Relaxed structures from a DFT study of interstitial W at the 30° Shockley partial in Si (Fd-3m)

They can include metastable forms and reference structures, such as a clean host or a free molecule. Learned potentials proposed many of the starting structures, and made any amorphous part.

The defect in the dipole's cell (Si576W, charge +1, net moment 1 μB), relaxed in r2SCAN:
577
Lattice="20.5541 -18.8822 0.9265 19.5229 18.8822 -0.7957 0 0 15.3992" pbc="T T T"
Si 11.991 9.032 -0.319
Si 27.568 9.82 -0.256
Si 16.496 5.888 -0.15
Si 25.372 6.689 -0.183
Si 25.357 9.033 -0.185
Si 14.234 9.803 -0.205
Si 14.265 12.168 -0.187
Si 16.546 3.532 -0.083
Si 23.216 3.536 -0.073
Si 23.166 5.888 -0.123
Si 18.721 6.668 -0.121
Si 18.705 9.024 -0.137
Si 20.928 9.809 -0.132
Si 20.941 12.165 -0.104
Si 16.505 12.949 -0.117
Si 23.159 12.952 -0.129
Si 23.197 15.308 -0.064
Si 21.01 2.742 -0.044
Si 16.569 15.309 -0.045
Si 18.809 16.106 -0.018
Si 12.38 -0.411 0.143
Si 18.913 -0.399 0.085
Si 14.55 0.389 0.07
Si 21.118 0.389 0.062
Si 25.755 -2.747 0.245
Si 12.424 -2.779 0.268
Si 28.09 -6.661 0.399
Si 10.29 -6.036 0.438
Si 10.286 -3.727 0.439
Si 30.33 -3.444 0.434
Si 30.327 -5.838 0.498
Si 8.052 -6.728 0.563
Si 5.881 -2.77 0.674
Si 32.622 -2.774 0.803
Si 5.958 -0.39 0.849
Si 3.794 0.411 0.94
Si 39.559 -0.409 1.069
Si 37.366 0.395 1.119
Si 32.983 -0.449 1.16
Si 4.066 2.766 1.163
Si 6.334 3.532 1.244
Si 6.377 5.896 1.319
Si 33.096 3.581 1.433
Si 33.131 5.927 1.468
Si 8.626 6.65 1.518
Si 30.873 2.84 1.573
Si 28.698 6.702 1.607
Si 28.693 9.05 1.644
Si 10.874 9.844 1.579
Si 9.189 -0.625 1.72
Si 10.948 2.695 1.681
Si 13.134 5.881 1.68
Si 26.488 5.923 1.731
Si 15.357 9.028 1.736
Si 28.855 -0.405 1.84
Si 31.003 0.512 1.828
Si 13.171 3.517 1.763
Si 26.532 3.58 1.757
Si 19.838 5.882 1.812
Si 15.365 6.667 1.759
Si 22.054 6.668 1.802
Si 22.035 9.02 1.789
Si 17.589 9.808 1.784
Si 24.25 9.804 1.753
Si 17.61 12.167 1.812
Si 24.254 12.152 1.777
Si 19.839 12.953 1.829
Si 24.48 0.403 1.918
Si 17.674 2.743 1.864
Si 24.341 2.757 1.854
Si 19.89 3.528 1.869
Si 19.893 15.31 1.9
Si 22.117 16.108 1.884
Si 15.595 -0.401 2.043
Si 22.272 -0.4 1.981
Si 11.248 0.368 2.039
Si 17.799 0.391 2.005
Si 17.959 -16.118 2.097
Si 20.187 -15.321 2.08
Si 20.177 -3.537 2.113
Si 15.726 -2.755 2.129
Si 22.396 -2.754 2.116
Si 20.239 -12.964 2.151
Si 15.82 -12.167 2.202
Si 22.469 -12.18 2.168
Si 15.819 -9.815 2.229
Si 22.485 -9.821 2.197
Si 18.037 -9.031 2.193
Si 24.718 -9.042 2.244
Si 18.014 -6.676 2.18
Si 24.707 -6.681 2.221
Si 13.572 -5.908 2.244
Si 20.233 -5.892 2.17
Si 13.528 -3.554 2.194
Si 26.901 -3.536 2.207
Si 11.39 -9.067 2.349
Si 26.939 -5.897 2.297
Si 9.172 -2.885 2.33
Si 29.125 -2.714 2.296
Si 29.2 -9.849 2.402
Si 11.376 -6.728 2.373
Si 31.451 -6.654 2.462
Si 6.943 -5.955 2.503
Si 6.964 -3.616 2.548
Si 33.707 -5.924 2.657
Si 33.765 -3.565 2.728
Si 7.261 0.367 2.698
Si 36.023 -2.775 2.814
Si 2.727 -0.405 2.858
Si 0.538 0.4 2.909
Si 36.276 -0.415 3.035
Si 34.096 0.388 3.112
Si 7.478 2.708 3.151
Si 34.172 2.759 3.316
Si 32.064 6.718 3.424
Si 9.747 3.434 3.537
Si 9.752 5.826 3.477
Si 11.992 9.032 3.532
W 29.729 1.377 3.647
Si 29.791 3.76 3.554
Si 29.812 6.069 3.565
Si 11.986 6.65 3.578
Si 14.232 9.809 3.65
Si 27.578 9.811 3.588
Si 14.315 2.736 3.729
Si 27.546 2.85 3.722
Si 16.492 5.883 3.7
Si 23.173 5.887 3.725
Si 18.717 6.666 3.728
Si 25.383 6.68 3.675
Si 18.705 9.023 3.711
Si 25.364 9.029 3.668
Si 20.928 9.809 3.717
Si 14.259 12.176 3.675
Si 20.947 12.166 3.743
Si 16.499 12.952 3.738
Si 23.168 12.954 3.717
Si 27.609 0.37 3.812
Si 21.019 2.743 3.803
Si 16.54 3.525 3.768
Si 23.225 3.534 3.778
Si 16.557 15.311 3.816
Si 23.219 15.311 3.78
Si 18.795 16.106 3.838
Si 18.953 -0.398 3.92
Si 25.457 -0.44 3.916
Si 14.438 0.386 3.95
Si 21.156 0.391 3.899
Si 21.278 -16.115 3.995
Si 16.867 -15.322 4.046
Si 23.52 -15.32 4.021
Si 19.056 -2.751 4.028
Si 12.227 -0.43 4.048
Si 16.911 -12.964 4.112
Si 23.577 -12.961 4.096
Si 19.133 -12.176 4.085
Si 19.143 -9.819 4.115
Si 21.368 -9.036 4.118
Si 21.347 -6.679 4.104
Si 16.904 -5.894 4.106
Si 23.576 -5.904 4.132
Si 16.848 -3.541 4.053
Si 23.516 -3.547 4.067
Si 12.417 -2.776 4.124
Si 25.75 -2.782 4.107
Si 25.819 -12.186 4.161
Si 12.511 -9.829 4.247
Si 25.844 -9.818 4.183
Si 14.718 -9.032 4.166
Si 14.693 -6.682 4.157
Si 28.085 -9.037 4.299
Si 28.093 -6.656 4.252
Si 10.246 -5.916 4.295
Si 10.227 -3.555 4.301
Si 30.346 -3.436 4.284
Si 8.047 -6.723 4.409
Si 30.331 -5.832 4.351
Si 5.922 -2.79 4.514
Si 6.138 -0.428 4.636
Si 32.646 -2.783 4.654
Si 3.932 0.393 4.743
Si 39.502 -0.408 4.948
Si 37.309 0.396 5.015
Si 4.085 2.757 5.002
Si 33.125 -0.493 5.059
Si 6.348 3.521 5.077
Si 6.386 5.89 5.16
Si 33.107 3.611 5.261
Si 33.142 5.949 5.34
Si 31.116 0.523 5.39
Si 8.631 6.648 5.363
Si 10.874 9.844 5.428
Si 10.921 2.681 5.545
Si 30.917 2.831 5.541
Si 13.125 5.87 5.533
Si 28.683 6.719 5.534
Si 28.686 9.061 5.506
Si 13.156 3.502 5.616
Si 26.482 5.911 5.604
Si 15.359 6.658 5.609
Si 22.055 6.666 5.65
Si 15.357 9.02 5.584
Si 22.035 9.018 5.637
Si 17.589 9.804 5.632
Si 24.249 9.802 5.602
Si 24.25 12.149 5.63
Si 17.679 2.744 5.709
Si 24.316 2.753 5.723
Si 19.894 3.528 5.717
Si 26.507 3.559 5.683
Si 19.84 5.882 5.659
Si 17.615 12.163 5.658
Si 19.844 12.952 5.675
Si 19.902 15.309 5.742
Si 22.128 16.11 5.723
Si 15.63 -0.402 5.847
Si 28.989 -0.3 5.827
Si 17.826 0.392 5.824
Si 20.182 -15.318 5.933
Si 22.237 -0.405 5.855
Si 24.432 0.402 5.856
Si 17.952 -16.117 5.954
Si 20.236 -12.961 6.003
Si 22.466 -12.173 6.02
Si 22.487 -9.813 6.047
Si 18.039 -9.027 6.045
Si 18.013 -6.675 6.035
Si 20.23 -5.893 6.023
Si 13.534 -3.558 6.042
Si 20.172 -3.539 5.966
Si 15.731 -2.756 5.971
Si 22.389 -2.757 5.975
Si 11.091 0.349 5.987
Si 15.83 -12.158 6.055
Si 15.823 -9.809 6.084
Si 24.722 -9.032 6.095
Si 24.716 -6.668 6.073
Si 13.577 -5.911 6.087
Si 26.953 -5.877 6.149
Si 26.925 -3.507 6.072
Si 29.159 -2.667 6.131
Si 11.389 -9.07 6.179
Si 11.379 -6.732 6.174
Si 29.202 -9.851 6.251
Si 31.448 -6.654 6.317
Si 9.146 -2.874 6.307
Si 6.937 -5.958 6.356
Si 6.946 -3.621 6.425
Si 33.7 -5.911 6.523
Si 33.745 -3.546 6.609
Si 7.098 0.396 6.649
Si 36.01 -2.771 6.679
Si 2.785 -0.403 6.652
Si 0.592 0.399 6.716
Si 9.146 -0.622 6.961
Si 36.229 -0.413 6.955
Si 7.45 2.726 7.021
Si 34.041 0.402 7.062
Si 34.162 2.776 7.161
Si 9.745 5.831 7.331
Si 32.027 6.722 7.283
Si 9.732 3.443 7.393
Si 29.816 5.945 7.424
Si 11.983 6.65 7.428
Si 11.992 9.03 7.38
Si 27.565 9.825 7.44
Si 29.807 3.602 7.455
Si 16.497 5.886 7.548
Si 25.37 6.683 7.535
Si 25.357 9.029 7.52
Si 14.235 9.803 7.497
Si 14.267 12.168 7.52
Si 14.328 2.736 7.574
Si 27.633 2.783 7.593
Si 16.547 3.53 7.615
Si 23.206 3.535 7.642
Si 23.163 5.887 7.579
Si 18.721 6.667 7.577
Si 18.707 9.023 7.561
Si 20.929 9.808 7.566
Si 20.942 12.164 7.593
Si 16.508 12.947 7.584
Si 23.161 12.952 7.568
Si 23.199 15.307 7.633
Si 27.78 0.439 7.693
Si 21.003 2.741 7.659
Si 16.572 15.305 7.658
Si 18.814 16.105 7.683
Si 21.29 -16.115 7.837
Si 12.38 -0.412 7.84
Si 18.91 -0.4 7.781
Si 25.595 -0.397 7.761
Si 14.551 0.389 7.767
Si 21.113 0.388 7.764
Si 16.863 -15.317 7.899
Si 23.531 -15.322 7.86
Si 23.582 -12.963 7.938
Si 19.135 -12.174 7.938
Si 16.839 -3.539 7.906
Si 23.528 -3.538 7.916
Si 19.047 -2.752 7.88
Si 16.914 -12.961 7.967
Si 25.824 -12.192 8.005
Si 19.146 -9.817 7.966
Si 25.845 -9.823 8.03
Si 14.709 -9.032 8.018
Si 21.37 -9.033 7.97
Si 14.683 -6.683 8.011
Si 21.353 -6.676 7.954
Si 16.894 -5.892 7.959
Si 23.579 -5.895 7.982
Si 12.424 -2.779 7.967
Si 25.753 -2.747 7.957
Si 12.495 -9.815 8.102
Si 28.084 -9.04 8.147
Si 28.09 -6.659 8.103
Si 10.29 -6.036 8.137
Si 10.286 -3.727 8.137
Si 30.33 -3.438 8.141
Si 30.323 -5.832 8.201
Si 8.049 -6.724 8.256
Si 5.882 -2.771 8.37
Si 32.603 -2.717 8.521
Si 5.96 -0.39 8.544
Si 3.798 0.412 8.635
Si 39.59 -0.412 8.774
Si 37.409 0.395 8.834
Si 4.066 2.766 8.861
Si 6.334 3.532 8.942
Si 32.833 -0.374 8.962
Si 6.377 5.896 9.018
Si 33.115 3.604 9.13
Si 33.136 5.944 9.182
Si 8.626 6.649 9.217
Si 28.683 6.744 9.336
Si 28.682 9.076 9.345
Si 10.875 9.842 9.276
Si 9.189 -0.624 9.416
Si 10.949 2.694 9.38
Si 30.902 2.889 9.376
Si 13.134 5.879 9.379
Si 26.492 5.912 9.449
Si 15.36 9.023 9.434
Si 13.172 3.516 9.461
Si 26.522 3.561 9.511
Si 19.836 5.882 9.512
Si 15.366 6.663 9.458
Si 22.051 6.669 9.504
Si 22.035 9.021 9.489
Si 17.591 9.805 9.483
Si 24.249 9.807 9.454
Si 17.615 12.163 9.51
Si 24.254 12.154 9.476
Si 19.843 12.951 9.528
Si 17.671 2.743 9.564
Si 24.331 2.75 9.565
Si 19.885 3.528 9.572
Si 19.898 15.307 9.599
Si 22.122 16.108 9.582
Si 15.594 -0.401 9.741
Si 22.251 -0.402 9.687
Si 28.827 -0.375 9.654
Si 11.248 0.368 9.737
Si 17.798 0.391 9.703
Si 24.447 0.396 9.659
Si 17.97 -16.117 9.795
Si 20.194 -15.318 9.777
Si 20.175 -3.538 9.814
Si 15.725 -2.754 9.829
Si 22.391 -2.754 9.82
Si 20.243 -12.962 9.851
Si 15.824 -12.158 9.906
Si 22.472 -12.178 9.867
Si 15.823 -9.809 9.932
Si 22.487 -9.819 9.897
Si 18.039 -9.027 9.893
Si 24.719 -9.04 9.944
Si 18.015 -6.675 9.881
Si 24.708 -6.678 9.922
Si 13.572 -5.905 9.945
Si 20.232 -5.892 9.87
Si 13.528 -3.552 9.893
Si 26.901 -3.527 9.92
Si 30.894 0.619 9.944
Si 26.939 -5.89 10
Si 9.173 -2.884 10.029
Si 29.124 -2.703 9.997
Si 29.201 -9.85 10.101
Si 11.386 -9.061 10.054
Si 11.376 -6.724 10.074
Si 31.452 -6.657 10.159
Si 6.943 -5.952 10.2
Si 6.964 -3.615 10.245
Si 33.704 -5.909 10.355
Si 33.753 -3.545 10.426
Si 7.26 0.366 10.397
Si 36.022 -2.777 10.511
Si 2.745 -0.407 10.558
Si 0.563 0.399 10.609
Si 36.306 -0.424 10.73
Si 34.139 0.379 10.807
Si 7.478 2.707 10.851
Si 34.201 2.76 11.005
Si 32.027 6.716 11.125
Si 9.747 3.434 11.236
Si 9.752 5.825 11.176
Si 11.993 9.03 11.229
Si 29.786 3.724 11.259
Si 29.785 6.032 11.254
Si 11.986 6.649 11.277
Si 14.233 9.806 11.345
Si 27.573 9.829 11.292
Si 14.313 2.736 11.429
Si 27.647 2.775 11.419
Si 16.492 5.881 11.4
Si 23.171 5.889 11.427
Si 18.717 6.665 11.429
Si 25.378 6.687 11.377
Si 18.706 9.022 11.411
Si 25.362 9.035 11.369
Si 20.929 9.809 11.417
Si 14.261 12.173 11.363
Si 20.948 12.166 11.443
Si 16.502 12.948 11.435
Si 23.169 12.956 11.417
Si 27.689 0.408 11.538
Si 21.013 2.743 11.505
Si 16.538 3.525 11.469
Si 23.216 3.536 11.482
Si 16.56 15.306 11.508
Si 23.221 15.312 11.48
Si 18.799 16.104 11.535
Si 18.943 -0.398 11.622
Si 25.518 -0.398 11.614
Si 14.439 0.387 11.65
Si 21.141 0.39 11.604
Si 21.282 -16.114 11.695
Si 16.885 -15.316 11.743
Si 23.522 -15.319 11.721
Si 19.053 -2.751 11.728
Si 12.227 -0.428 11.748
Si 16.919 -12.96 11.811
Si 23.578 -12.961 11.795
Si 19.139 -12.173 11.785
Si 19.146 -9.816 11.814
Si 21.369 -9.034 11.818
Si 21.349 -6.678 11.804
Si 16.903 -5.893 11.806
Si 23.575 -5.898 11.831
Si 16.847 -3.541 11.753
Si 23.522 -3.543 11.766
Si 12.417 -2.774 11.824
Si 25.741 -2.745 11.805
Si 25.82 -12.186 11.861
Si 12.51 -9.835 11.946
Si 25.844 -9.819 11.882
Si 14.714 -9.029 11.866
Si 14.693 -6.681 11.857
Si 28.093 -6.66 11.95
Si 28.084 -9.04 11.998
Si 10.246 -5.912 11.996
Si 30.331 -5.841 12.046
Si 10.227 -3.552 12.002
Si 30.347 -3.452 11.982
Si 8.043 -6.712 12.111
Si 5.924 -2.792 12.216
Si 32.636 -2.744 12.346
Si 6.143 -0.43 12.339
Si 3.937 0.392 12.448
Si 30.941 0.611 12.408
Si 39.526 -0.411 12.642
Si 32.996 -0.413 12.694
Si 37.343 0.394 12.695
Si 4.086 2.756 12.703
Si 6.348 3.521 12.777
Si 6.386 5.889 12.86
Si 33.131 3.609 12.952
Si 33.142 5.947 13.023
Si 30.93 2.862 13.074
Si 8.631 6.646 13.063
Si 10.875 9.841 13.127
Si 10.92 2.681 13.246
Si 13.124 5.87 13.233
Si 28.684 6.741 13.203
Si 28.683 9.073 13.205
Si 13.155 3.502 13.317
Si 26.523 3.557 13.332
Si 26.491 5.91 13.293
Si 15.359 6.658 13.308
Si 22.053 6.669 13.35
Si 15.356 9.02 13.282
Si 22.034 9.021 13.338
Si 17.589 9.804 13.332
Si 24.247 9.808 13.301
Si 24.249 12.154 13.331
Si 28.985 -0.354 13.374
Si 17.678 2.744 13.411
Si 24.33 2.748 13.41
Si 19.891 3.529 13.418
Si 19.839 5.883 13.36
Si 17.615 12.163 13.357
Si 19.844 12.952 13.375
Si 19.901 15.309 13.442
Si 22.128 16.109 13.424
Si 15.629 -0.401 13.549
Si 17.823 0.392 13.529
Si 24.425 0.395 13.526
Si 20.186 -15.318 13.634
Si 22.234 -0.404 13.553
Si 17.96 -16.118 13.652
Si 20.238 -12.961 13.703
Si 15.828 -12.157 13.749
Si 22.467 -12.173 13.72
Si 22.487 -9.814 13.747
Si 18.039 -9.027 13.744
Si 18.013 -6.675 13.734
Si 20.229 -5.893 13.722
Si 13.534 -3.556 13.742
Si 20.172 -3.539 13.665
Si 15.731 -2.755 13.671
Si 22.386 -2.755 13.67
Si 11.091 0.349 13.688
Si 15.824 -9.808 13.78
Si 24.721 -9.034 13.795
Si 24.715 -6.67 13.77
Si 13.577 -5.909 13.787
Si 26.95 -5.879 13.844
Si 26.918 -3.511 13.759
Si 29.153 -2.685 13.827
Si 29.202 -9.853 13.949
Si 11.388 -9.067 13.875
Si 11.38 -6.731 13.874
Si 31.449 -6.659 14.011
Si 9.147 -2.873 14.008
Si 6.937 -5.957 14.062
Si 6.947 -3.62 14.13
Si 33.701 -5.917 14.207
Si 33.751 -3.556 14.276
Si 36.011 -2.776 14.366
Si 2.785 -0.403 14.357
Si 0.591 0.398 14.421
Si 7.098 0.395 14.352
Si 36.223 -0.414 14.597
Si 9.146 -0.621 14.664
Si 34.04 0.414 14.654
Si 7.449 2.726 14.721
Si 34.162 2.774 14.859
Si 29.817 3.574 15.048
Si 9.745 5.832 15.031
Si 32.028 6.715 14.968
Si 9.732 3.443 15.093
Si 29.822 5.923 15.072
Si 11.982 6.651 15.129
Si 27.642 2.772 15.24
Si 27.825 0.427 15.29
Si 14.327 2.736 15.275
Si 25.624 -0.398 15.412
Si 21.289 -16.116 15.539
Si 16.864 -15.32 15.598
Si 23.53 -15.323 15.562
Si 23.581 -12.964 15.639
Si 19.134 -12.175 15.636
Si 16.84 -3.539 15.606
Si 23.53 -3.537 15.61
Si 19.048 -2.752 15.579
Si 16.912 -12.962 15.66
Si 25.824 -12.193 15.705
Si 19.146 -9.818 15.664
Si 25.845 -9.824 15.729
Si 14.708 -9.035 15.715
Si 21.37 -9.033 15.669
Si 14.683 -6.685 15.709
Si 21.354 -6.676 15.652
Si 16.894 -5.893 15.658
Si 23.58 -5.895 15.679
Si 12.495 -9.821 15.794
Si 28.084 -9.042 15.846
